Relaxed structures from a DFT study of HCOOH adsorbed on diamond(100)-(2×1), with one H on each dimer atom

They can include metastable forms and reference structures, such as a clean host or a free molecule. Learned potentials proposed many of the starting structures, and made any amorphous part.

A slab (C129H34O2), relaxed in r2SCAN+rVV10 with the first 64 atoms held:
165
Lattice="10.0616 0 0 0 10.0616 0 0 0 25" pbc="T T F"
H 0 0.053 5.001
H 2.515 0.054 5
H 5.031 0.055 5
H 7.546 0.054 5
H 0 2.539 5.028
H 2.516 2.54 5.028
H 5.031 2.541 5.029
H 7.546 2.54 5.028
H 0 5.085 5
H 2.516 5.085 5
H 5.031 5.085 5.001
H 7.546 5.085 5
H 0 7.57 5.028
H 2.517 7.57 5.029
H 5.031 7.57 5.028
H 7.545 7.57 5.029
C 0 0.473 6.012
C 2.515 0.473 6.011
C 5.031 0.474 6.012
C 7.546 0.473 6.011
C 0 2.096 6.029
C 2.515 2.097 6.029
C 5.031 2.097 6.03
C 7.546 2.097 6.029
C 0 5.504 6.012
C 2.515 5.504 6.012
C 5.031 5.504 6.012
C 7.546 5.504 6.012
C 0 7.127 6.03
C 2.516 7.127 6.03
C 5.031 7.127 6.029
C 7.546 7.127 6.03
C 1.258 0.11 6.818
C 3.773 0.11 6.818
C 6.288 0.11 6.818
C 8.804 0.11 6.818
C 1.258 2.446 6.843
C 3.773 2.446 6.844
C 6.289 2.446 6.844
C 8.804 2.446 6.843
C 1.258 5.141 6.818
C 3.773 5.141 6.819
C 6.288 5.141 6.819
C 8.804 5.141 6.818
C 1.258 7.477 6.843
C 3.774 7.477 6.843
C 6.288 7.477 6.843
C 8.804 7.477 6.843
C 1.258 3.808 7.638
C 3.773 3.808 7.638
C 6.289 3.808 7.638
C 8.804 3.808 7.638
C 1.258 8.839 7.638
C 3.773 8.839 7.638
C 6.288 8.839 7.638
C 8.804 8.839 7.638
C 1.258 1.258 7.823
C 3.773 1.258 7.823
C 6.288 1.258 7.823
C 8.804 1.258 7.823
C 1.258 6.289 7.823
C 3.773 6.289 7.824
C 6.288 6.289 7.824
C 8.804 6.289 7.823
C 0 3.808 8.563
C 2.515 3.808 8.563
C 5.031 3.808 8.563
C 7.546 3.808 8.563
C 0 8.84 8.563
C 2.515 8.84 8.563
C 5.031 8.84 8.563
C 7.546 8.84 8.563
C 0 1.261 8.675
C 2.515 1.261 8.675
C 5.031 1.261 8.675
C 7.546 1.261 8.675
C 0 6.292 8.675
C 2.515 6.292 8.675
C 5.031 6.291 8.675
C 7.546 6.292 8.675
C 0 2.556 9.457
C 2.515 2.556 9.457
C 5.031 2.556 9.457
C 7.546 2.555 9.457
C 0 7.587 9.456
C 2.515 7.587 9.456
C 5.031 7.587 9.457
C 7.546 7.587 9.456
C 0 0.009 9.569
C 2.515 0.008 9.569
C 5.031 0.009 9.569
C 7.546 0.009 9.569
C 0 5.039 9.568
C 2.515 5.039 9.569
C 5.031 5.039 9.569
C 7.546 5.039 9.568
C 1.258 2.558 10.308
C 3.773 2.558 10.309
C 6.288 2.558 10.308
C 8.804 2.558 10.308
C 1.258 7.589 10.308
C 3.773 7.589 10.308
C 6.288 7.589 10.308
C 8.804 7.589 10.307
C 1.258 0.009 10.495
C 3.773 0.009 10.495
C 6.288 0.01 10.494
C 8.804 0.009 10.494
C 1.258 5.039 10.494
C 3.773 5.039 10.494
C 6.288 5.038 10.493
C 8.804 5.039 10.494
C 1.258 1.371 11.29
C 3.773 1.372 11.29
C 6.288 1.372 11.29
C 8.804 1.372 11.29
C 1.258 3.707 11.314
C 3.774 3.707 11.314
C 6.288 3.706 11.313
C 8.803 3.707 11.314
C 1.258 6.401 11.289
C 3.772 6.402 11.287
C 6.288 6.4 11.287
C 8.805 6.402 11.287
C 1.258 8.738 11.313
C 3.772 8.737 11.313
C 6.288 8.738 11.313
C 8.805 8.737 11.312
C 0 1.722 12.103
C 2.515 1.722 12.103
C 5.031 1.723 12.104
C 7.546 1.723 12.104
C 0 3.345 12.12
C 2.516 3.345 12.12
C 5.031 3.346 12.122
C 7.546 3.346 12.122
C 5.03 6.748 12.1
C 7.547 6.748 12.1
C 0 6.752 12.102
C 2.515 6.752 12.102
C 0 8.374 12.12
C 2.515 8.374 12.12
C 5.03 8.375 12.119
C 7.546 8.375 12.119
H 0 1.282 13.106
H 2.516 1.282 13.106
H 5.031 1.284 13.107
H 7.546 1.284 13.107
H 2.516 3.763 13.131
H 5.038 3.765 13.132
H 7.539 3.765 13.132
H 10.061 3.763 13.131
H 2.517 6.309 13.104
H 5.021 6.284 13.092
H 7.556 6.283 13.092
H 10.06 6.309 13.104
H 0 8.794 13.131
H 2.515 8.794 13.131
H 5.023 8.807 13.127
H 7.554 8.808 13.127
H 6.302 7.39 14.41
O 6.266 5.196 15.211
O 6.288 7.447 15.382
C 6.267 6.201 15.868
H 6.25 6.233 16.966

A slab (C129H34O2), relaxed in r2SCAN+rVV10 with the first 64 atoms held:
165
Lattice="10.0616 0 0 0 10.0616 0 0 0 25" pbc="T T F"
H 0 0.053 5.001
H 2.515 0.054 5
H 5.031 0.055 5
H 7.546 0.054 5
H 0 2.539 5.028
H 2.516 2.54 5.028
H 5.031 2.541 5.029
H 7.546 2.54 5.028
H 0 5.085 5
H 2.516 5.085 5
H 5.031 5.085 5.001
H 7.546 5.085 5
H 0 7.57 5.028
H 2.517 7.57 5.029
H 5.031 7.57 5.028
H 7.545 7.57 5.029
C 0 0.473 6.012
C 2.515 0.473 6.011
C 5.031 0.474 6.012
C 7.546 0.473 6.011
C 0 2.096 6.029
C 2.515 2.097 6.029
C 5.031 2.097 6.03
C 7.546 2.097 6.029
C 0 5.504 6.012
C 2.515 5.504 6.012
C 5.031 5.504 6.012
C 7.546 5.504 6.012
C 0 7.127 6.03
C 2.516 7.127 6.03
C 5.031 7.127 6.029
C 7.546 7.127 6.03
C 1.258 0.11 6.818
C 3.773 0.11 6.818
C 6.288 0.11 6.818
C 8.804 0.11 6.818
C 1.258 2.446 6.843
C 3.773 2.446 6.844
C 6.289 2.446 6.844
C 8.804 2.446 6.843
C 1.258 5.141 6.818
C 3.773 5.141 6.819
C 6.288 5.141 6.819
C 8.804 5.141 6.818
C 1.258 7.477 6.843
C 3.774 7.477 6.843
C 6.288 7.477 6.843
C 8.804 7.477 6.843
C 1.258 3.808 7.638
C 3.773 3.808 7.638
C 6.289 3.808 7.638
C 8.804 3.808 7.638
C 1.258 8.839 7.638
C 3.773 8.839 7.638
C 6.288 8.839 7.638
C 8.804 8.839 7.638
C 1.258 1.258 7.823
C 3.773 1.258 7.823
C 6.288 1.258 7.823
C 8.804 1.258 7.823
C 1.258 6.289 7.823
C 3.773 6.289 7.824
C 6.288 6.289 7.824
C 8.804 6.289 7.823
C 0 3.809 8.563
C 2.515 3.809 8.563
C 5.031 3.809 8.563
C 7.546 3.809 8.563
C 0 8.839 8.563
C 2.515 8.839 8.563
C 5.031 8.839 8.563
C 7.546 8.839 8.563
C 0 1.261 8.675
C 2.515 1.261 8.675
C 5.03 1.261 8.675
C 7.546 1.261 8.675
C 0 6.292 8.675
C 2.515 6.292 8.675
C 5.031 6.292 8.675
C 7.546 6.292 8.675
C 0 2.556 9.457
C 2.515 2.556 9.456
C 5.031 2.556 9.456
C 7.547 2.556 9.456
C 0 7.587 9.457
C 2.515 7.587 9.457
C 5.031 7.587 9.457
C 7.546 7.587 9.457
C 0 0.008 9.569
C 2.515 0.008 9.568
C 5.031 0.008 9.568
C 7.546 0.008 9.569
C 0 5.039 9.569
C 2.515 5.039 9.569
C 5.031 5.039 9.569
C 7.546 5.039 9.569
C 1.258 2.558 10.308
C 3.773 2.558 10.307
C 6.289 2.558 10.307
C 8.804 2.558 10.308
C 1.258 7.589 10.308
C 3.773 7.589 10.308
C 6.289 7.589 10.308
C 8.804 7.589 10.308
C 1.258 0.009 10.494
C 3.773 0.008 10.493
C 6.289 0.009 10.494
C 8.804 0.009 10.494
C 1.258 5.04 10.494
C 3.773 5.04 10.493
C 6.289 5.04 10.494
C 8.804 5.04 10.495
C 1.256 1.371 11.289
C 3.773 1.37 11.288
C 6.291 1.372 11.287
C 8.803 1.371 11.29
C 1.256 3.707 11.313
C 3.773 3.708 11.312
C 6.291 3.706 11.311
C 8.803 3.707 11.314
C 1.257 6.402 11.289
C 3.773 6.402 11.289
C 6.289 6.402 11.289
C 8.804 6.402 11.289
C 1.257 8.738 11.313
C 3.773 8.738 11.313
C 6.289 8.738 11.313
C 8.804 8.738 11.313
C -0.001 1.722 12.103
C 2.515 1.72 12.102
C 5.032 1.72 12.099
C 7.546 1.722 12.104
C -0.001 3.344 12.12
C 2.515 3.346 12.119
C 5.032 3.346 12.116
C 7.546 3.343 12.121
C 0 6.752 12.103
C 2.515 6.752 12.103
C 5.031 6.752 12.103
C 7.546 6.752 12.103
C 0 8.375 12.12
C 2.515 8.375 12.12
C 5.031 8.375 12.12
C 7.546 8.375 12.12
H 2.507 1.27 13.101
H 5.049 1.261 13.095
H 7.542 1.29 13.109
H 10.06 1.282 13.106
H 2.508 3.774 13.128
H 5.049 3.782 13.121
H 7.542 3.754 13.135
H 10.06 3.762 13.132
H -0.001 6.311 13.105
H 2.515 6.312 13.105
H 5.032 6.312 13.105
H 7.546 6.31 13.105
H -0.001 8.795 13.131
H 2.515 8.794 13.131
H 5.032 8.794 13.131
H 7.546 8.796 13.131
H 4.04 2.503 14.414
O 3.89 2.502 15.376
O 6.148 2.514 15.409
C 5.089 2.508 15.974
H 4.957 2.508 17.065

A slab (C129H34O2), relaxed in r2SCAN+rVV10 with the first 64 atoms held:
165
Lattice="10.0616 0 0 0 10.0616 0 0 0 25" pbc="T T F"
H 0 0.053 5.001
H 2.515 0.054 5
H 5.031 0.055 5
H 7.546 0.054 5
H 0 2.539 5.028
H 2.516 2.54 5.028
H 5.031 2.541 5.029
H 7.546 2.54 5.028
H 0 5.085 5
H 2.516 5.085 5
H 5.031 5.085 5.001
H 7.546 5.085 5
H 0 7.57 5.028
H 2.517 7.57 5.029
H 5.031 7.57 5.028
H 7.545 7.57 5.029
C 0 0.473 6.012
C 2.515 0.473 6.011
C 5.031 0.474 6.012
C 7.546 0.473 6.011
C 0 2.096 6.029
C 2.515 2.097 6.029
C 5.031 2.097 6.03
C 7.546 2.097 6.029
C 0 5.504 6.012
C 2.515 5.504 6.012
C 5.031 5.504 6.012
C 7.546 5.504 6.012
C 0 7.127 6.03
C 2.516 7.127 6.03
C 5.031 7.127 6.029
C 7.546 7.127 6.03
C 1.258 0.11 6.818
C 3.773 0.11 6.818
C 6.288 0.11 6.818
C 8.804 0.11 6.818
C 1.258 2.446 6.843
C 3.773 2.446 6.844
C 6.289 2.446 6.844
C 8.804 2.446 6.843
C 1.258 5.141 6.818
C 3.773 5.141 6.819
C 6.288 5.141 6.819
C 8.804 5.141 6.818
C 1.258 7.477 6.843
C 3.774 7.477 6.843
C 6.288 7.477 6.843
C 8.804 7.477 6.843
C 1.258 3.808 7.638
C 3.773 3.808 7.638
C 6.289 3.808 7.638
C 8.804 3.808 7.638
C 1.258 8.839 7.638
C 3.773 8.839 7.638
C 6.288 8.839 7.638
C 8.804 8.839 7.638
C 1.258 1.258 7.823
C 3.773 1.258 7.823
C 6.288 1.258 7.823
C 8.804 1.258 7.823
C 1.258 6.289 7.823
C 3.773 6.289 7.824
C 6.288 6.289 7.824
C 8.804 6.289 7.823
C 0 3.809 8.563
C 2.515 3.809 8.563
C 5.031 3.809 8.563
C 7.546 3.809 8.563
C 0 8.839 8.563
C 2.515 8.839 8.563
C 5.031 8.839 8.563
C 7.546 8.839 8.563
C 0 1.261 8.675
C 2.515 1.26 8.675
C 5.031 1.26 8.675
C 7.546 1.261 8.675
C 0 6.292 8.675
C 2.515 6.292 8.675
C 5.031 6.292 8.675
C 7.546 6.292 8.675
C 0 2.556 9.456
C 2.515 2.556 9.456
C 5.031 2.556 9.456
C 7.546 2.556 9.456
C 0 7.587 9.457
C 2.515 7.587 9.457
C 5.031 7.587 9.457
C 7.546 7.587 9.457
C 0 0.008 9.568
C 2.515 0.008 9.568
C 5.031 0.008 9.568
C 7.546 0.008 9.568
C 0 5.039 9.569
C 2.515 5.039 9.569
C 5.031 5.039 9.569
C 7.546 5.039 9.569
C 1.258 2.558 10.307
C 3.773 2.558 10.308
C 6.289 2.558 10.307
C 8.804 2.558 10.308
C 1.258 7.589 10.309
C 3.773 7.589 10.309
C 6.288 7.589 10.309
C 8.804 7.589 10.308
C 1.258 0.008 10.494
C 3.773 0.007 10.493
C 6.289 0.008 10.494
C 8.804 0.008 10.494
C 1.258 5.04 10.495
C 3.773 5.041 10.495
C 6.288 5.04 10.495
C 8.804 5.04 10.494
C 1.256 1.371 11.287
C 3.773 1.369 11.287
C 6.29 1.371 11.287
C 8.804 1.371 11.289
C 1.257 3.707 11.312
C 3.773 3.707 11.313
C 6.29 3.706 11.312
C 8.804 3.707 11.313
C 1.258 6.403 11.29
C 3.773 6.403 11.29
C 6.288 6.402 11.29
C 8.804 6.402 11.29
C 1.258 8.738 11.314
C 3.773 8.737 11.313
C 6.288 8.738 11.314
C 8.804 8.738 11.313
C 0 1.721 12.102
C 2.515 1.717 12.1
C 5.032 1.718 12.1
C 7.546 1.721 12.102
C 0 3.343 12.12
C 2.515 3.344 12.119
C 5.031 3.344 12.119
C 7.546 3.343 12.12
C 0 6.753 12.103
C 2.515 6.754 12.104
C 5.031 6.754 12.104
C 7.546 6.753 12.103
C 0 8.376 12.12
C 2.516 8.377 12.122
C 5.03 8.377 12.122
C 7.546 8.376 12.12
H 0.001 1.278 13.104
H 2.506 1.252 13.092
H 5.04 1.254 13.093
H 7.545 1.278 13.104
H 0 3.763 13.131
H 2.507 3.778 13.126
H 5.039 3.776 13.127
H 7.546 3.763 13.131
H 0 6.313 13.106
H 2.516 6.315 13.107
H 5.03 6.314 13.107
H 7.546 6.313 13.106
H 0.001 8.794 13.131
H 2.522 8.796 13.132
H 5.024 8.796 13.132
H 7.545 8.794 13.131
H 3.738 2.375 14.404
O 3.774 0.184 15.215
O 3.784 2.437 15.375
C 3.807 1.192 15.867
H 3.862 1.23 16.963

A slab (C129H34O2), relaxed in r2SCAN+rVV10 with the first 64 atoms held:
165
Lattice="10.0616 0 0 0 10.0616 0 0 0 25" pbc="T T F"
H 0 0.053 5.001
H 2.515 0.054 5
H 5.031 0.055 5
H 7.546 0.054 5
H 0 2.539 5.028
H 2.516 2.54 5.028
H 5.031 2.541 5.029
H 7.546 2.54 5.028
H 0 5.085 5
H 2.516 5.085 5
H 5.031 5.085 5.001
H 7.546 5.085 5
H 0 7.57 5.028
H 2.517 7.57 5.029
H 5.031 7.57 5.028
H 7.545 7.57 5.029
C 0 0.473 6.012
C 2.515 0.473 6.011
C 5.031 0.474 6.012
C 7.546 0.473 6.011
C 0 2.096 6.029
C 2.515 2.097 6.029
C 5.031 2.097 6.03
C 7.546 2.097 6.029
C 0 5.504 6.012
C 2.515 5.504 6.012
C 5.031 5.504 6.012
C 7.546 5.504 6.012
C 0 7.127 6.03
C 2.516 7.127 6.03
C 5.031 7.127 6.029
C 7.546 7.127 6.03
C 1.258 0.11 6.818
C 3.773 0.11 6.818
C 6.288 0.11 6.818
C 8.804 0.11 6.818
C 1.258 2.446 6.843
C 3.773 2.446 6.844
C 6.289 2.446 6.844
C 8.804 2.446 6.843
C 1.258 5.141 6.818
C 3.773 5.141 6.819
C 6.288 5.141 6.819
C 8.804 5.141 6.818
C 1.258 7.477 6.843
C 3.774 7.477 6.843
C 6.288 7.477 6.843
C 8.804 7.477 6.843
C 1.258 3.808 7.638
C 3.773 3.808 7.638
C 6.289 3.808 7.638
C 8.804 3.808 7.638
C 1.258 8.839 7.638
C 3.773 8.839 7.638
C 6.288 8.839 7.638
C 8.804 8.839 7.638
C 1.258 1.258 7.823
C 3.773 1.258 7.823
C 6.288 1.258 7.823
C 8.804 1.258 7.823
C 1.258 6.289 7.823
C 3.773 6.289 7.824
C 6.288 6.289 7.824
C 8.804 6.289 7.823
C 0 3.808 8.563
C 2.515 3.808 8.564
C 5.031 3.808 8.563
C 7.546 3.808 8.563
C 0 8.84 8.563
C 2.515 8.839 8.563
C 5.031 8.84 8.563
C 7.546 8.84 8.563
C 0 1.261 8.675
C 2.515 1.261 8.675
C 5.031 1.261 8.675
C 7.546 1.261 8.675
C 0 6.292 8.675
C 2.515 6.292 8.675
C 5.031 6.291 8.675
C 7.546 6.292 8.675
C 0 2.556 9.457
C 2.515 2.556 9.457
C 5.031 2.556 9.457
C 7.546 2.556 9.457
C 0 7.586 9.456
C 2.515 7.586 9.456
C 5.031 7.587 9.456
C 7.546 7.587 9.456
C 0 0.009 9.568
C 2.515 0.009 9.569
C 5.031 0.009 9.568
C 7.546 0.009 9.568
C 0 5.039 9.569
C 2.515 5.039 9.569
C 5.031 5.039 9.569
C 7.546 5.039 9.569
C 1.258 2.558 10.308
C 3.773 2.558 10.309
C 6.289 2.558 10.308
C 8.804 2.558 10.309
C 1.258 7.589 10.308
C 3.773 7.589 10.307
C 6.288 7.589 10.308
C 8.804 7.589 10.307
C 1.258 0.009 10.494
C 3.773 0.01 10.494
C 6.289 0.01 10.493
C 8.804 0.01 10.494
C 1.258 5.039 10.495
C 3.773 5.039 10.495
C 6.289 5.039 10.495
C 8.804 5.039 10.495
C 1.258 1.371 11.29
C 3.774 1.371 11.29
C 6.289 1.372 11.29
C 8.803 1.371 11.29
C 1.258 3.706 11.314
C 3.773 3.706 11.314
C 6.289 3.706 11.314
C 8.804 3.706 11.314
C 1.258 6.402 11.289
C 3.772 6.402 11.289
C 6.289 6.402 11.289
C 8.805 6.402 11.289
C 1.258 8.738 11.313
C 3.772 8.738 11.31
C 6.289 8.739 11.311
C 8.805 8.738 11.311
C 0 1.721 12.103
C 2.515 1.721 12.103
C 5.031 1.72 12.105
C 7.546 1.72 12.105
C 0 3.344 12.12
C 2.515 3.344 12.12
C 5.031 3.343 12.121
C 7.546 3.343 12.121
C 0 6.753 12.103
C 2.515 6.753 12.103
C 5.031 6.752 12.101
C 7.547 6.753 12.102
C 0 8.376 12.119
C 2.515 8.376 12.119
C 5.03 8.38 12.117
C 7.547 8.379 12.118
H 2.516 1.281 13.106
H 5.038 1.279 13.107
H 7.54 1.279 13.107
H 10.061 1.281 13.105
H 0 3.762 13.132
H 2.515 3.762 13.132
H 5.032 3.76 13.133
H 7.546 3.761 13.133
H 0 6.311 13.105
H 2.515 6.311 13.105
H 5.022 6.293 13.098
H 7.553 6.302 13.102
H 2.517 8.797 13.13
H 5.02 8.829 13.116
H 7.554 8.817 13.121
H 10.06 8.796 13.13
H 6.107 7.687 14.416
O 6.32 9.863 15.242
O 6.242 7.61 15.377
C 6.368 8.845 15.877
H 6.524 8.79 16.963
